Relaxed crystal structures

SrFe2OSe2 (Pmmn), relaxed in r2SCAN:
{"group": "Pmmn", "origin": 2, "cell": {"a": 9.509, "b": 3.978, "c": 6.577}, "sites": [["Sr", "2b", 0.25, 0.75, 0.5214], ["Fe", "4f", 0.4243, 0.25, 0.8882], ["Se", "4f", 0.4488, 0.25, 0.2546], ["O", "2a", 0.25, 0.25, 0.7548]]}

Sr2CuFeO3Se (P4/nmm), relaxed in r2SCAN:
{"group": "P4/nmm", "origin": 2, "cell": {"a": 3.921, "c": 16.03}, "sites": [["Sr", "2c", 0.75, 0.75, 0.1929], ["Sr", "2c", 0.75, 0.75, 0.4136], ["Fe", "2c", 0.25, 0.25, 0.3153], ["O", "4f", 0.75, 0.25, 0.2945], ["O", "2c", 0.25, 0.25, 0.4332], ["Cu", "2a", 0.75, 0.25, 0], ["Se", "2c", 0.25, 0.25, 0.0962]]}

KFeOSe (Ima2), relaxed in r2SCAN:
{"group": "Ima2", "cell": {"a": 5.759, "b": 9.046, "c": 6.762}, "sites": [["K", "4b", 0.25, 0.157, 0], ["Fe", "4b", 0.25, 0.6064, 0.1417], ["O", "4a", 0, 0, 0.7217], ["Se", "4b", 0.25, 0.6528, 0.792]]}

KFeO2 (Ima2), relaxed in r2SCAN:
{"group": "Ima2", "cell": {"a": 5.78, "b": 7.891, "c": 5.546}, "sites": [["K", "4b", 0.25, 0.1327, 0.08], ["Fe", "4b", 0.25, 0.629, 0.1024], ["O", "4a", 0, 0, 0.6974], ["O", "4b", 0.25, 0.6679, 0.772]]}

Cs2Fe2O3Se (R32), relaxed in r2SCAN:
{"group": "R32", "cell": {"a": 5.941, "c": 17.919}, "sites": [["Cs", "6c", 0, 0, 0.1046], ["Fe", "6c", 0, 0, 0.3609], ["O", "9d", 0.4331, 0, 0], ["Se", "3b", 0, 0, 0.5]]}

K2Fe2O3Se (C2), relaxed in r2SCAN:
{"group": "C2", "cell": {"a": 9.999, "b": 5.857, "c": 6.296, "beta": 122.21}, "sites": [["K", "4c", 0.6266, 0.08, 0.3823], ["Fe", "4c", 0.8536, -0.0442, 0.0781], ["O", "2a", 0, 0.8822, 0], ["O", "4c", 0.7161, 0.1785, 0.8765], ["Se", "2b", 0, 0.1209, 0.5]]}

Rb2Fe2O3Se (R32), relaxed in r2SCAN:
{"group": "R32", "cell": {"a": 5.735, "c": 17.93}, "sites": [["Rb", "6c", 0, 0, 0.1021], ["Fe", "6c", 0, 0, 0.361], ["O", "9d", 0.396, 0, 0], ["Se", "3b", 0, 0, 0.5]]}

Cs2Fe2O3Se (R-3c), relaxed in r2SCAN:
{"group": "R-3c", "cell": {"a": 5.94, "c": 35.85}, "sites": [["Cs", "12c", 0, 0, 0.3022], ["Fe", "12c", 0, 0, 0.4305], ["O", "18e", 0.5669, 0, 0.25], ["Se", "6b", 0, 0, 0]]}

Cs2Fe2O3Se (Pma2), relaxed in r2SCAN:
{"group": "Pma2", "cell": {"a": 6.081, "b": 8.583, "c": 6.852}, "sites": [["Cs", "2c", 0.25, 0.1365, 0], ["Cs", "2c", 0.25, 0.3383, 0.4915], ["Fe", "2c", 0.25, 0.6143, 0.1078], ["Fe", "2c", 0.25, 0.887, 0.5], ["Se", "2c", 0.25, 0.6988, 0.7702], ["O", "2c", 0.25, 0.7887, 0.2629], ["O", "2b", 0, 0.5, 0.1542], ["O", "2a", 0, 0, 0.5297]]}

Cs2Fe2O3Se (P-6m2), relaxed in r2SCAN:
{"group": "P-6m2", "cell": {"a": 6.075, "c": 11.927}, "sites": [["Cs", "2g", 0, 0, 0.2085], ["Cs", "1e", "2/3", "1/3", 0], ["Cs", "1d", "1/3", "2/3", 0.5], ["Fe", "2h", "1/3", "2/3", 0.2054], ["Fe", "2i", "2/3", "1/3", 0.2989], ["O", "6n", 0.5007, 0.4993, 0.2488], ["Se", "1c", "1/3", "2/3", 0], ["Se", "1f", "2/3", "1/3", 0.5]]}

Cs2Fe2O3Se (P63mc), relaxed in r2SCAN:
{"group": "P6_3mc", "cell": {"a": 6.056, "c": 11.967}, "sites": [["Cs", "2a", 0, 0, 0], ["Cs", "2b", "1/3", "2/3", 0.1949], ["Fe", "2b", "1/3", "2/3", 0.4811], ["Fe", "2b", "1/3", "2/3", 0.8871], ["O", "6c", 0.4997, 0.5003, 0.9353], ["Se", "2b", "1/3", "2/3", 0.6837]]}

Cs2Fe2O3Se (Pnc2), relaxed in r2SCAN:
{"group": "Pnc2", "cell": {"a": 6.896, "b": 8.723, "c": 5.987}, "sites": [["Cs", "4c", 0.2347, 0.1121, 0], ["Fe", "4c", 0.1915, 0.6398, 0.0125], ["O", "2a", 0, 0, 0.459], ["O", "4c", 0.1688, 0.7117, 0.2986], ["Se", "2b", 0.5, 0, 0.4884]]}

CsFeOSe (P41), relaxed in r2SCAN:
{"group": "P4_1", "cell": {"a": 6.702, "c": 9.302}, "sites": [["Cs", "4a", 0.2778, 0.2726, 0.452], ["Fe", "4a", 0.2186, 0.1744, 0.0111], ["O", "4a", 0.0626, 0.1881, 0.1699], ["Se", "4a", 0.5638, 0.1928, 0.0878]]}

CsFeOSe (C2/m), relaxed in r2SCAN:
{"group": "C2/m", "cell": {"a": 10.306, "b": 6.153, "c": 7.952, "beta": 117.97}, "sites": [["Cs", "2a", 0, 0, 0], ["Cs", "2c", 0, 0, 0.5], ["Fe", "4i", 0.3476, 0, 0.0033], ["O", "4e", 0.25, 0.25, 0], ["Se", "4i", 0.5957, 0, 0.2664]]}
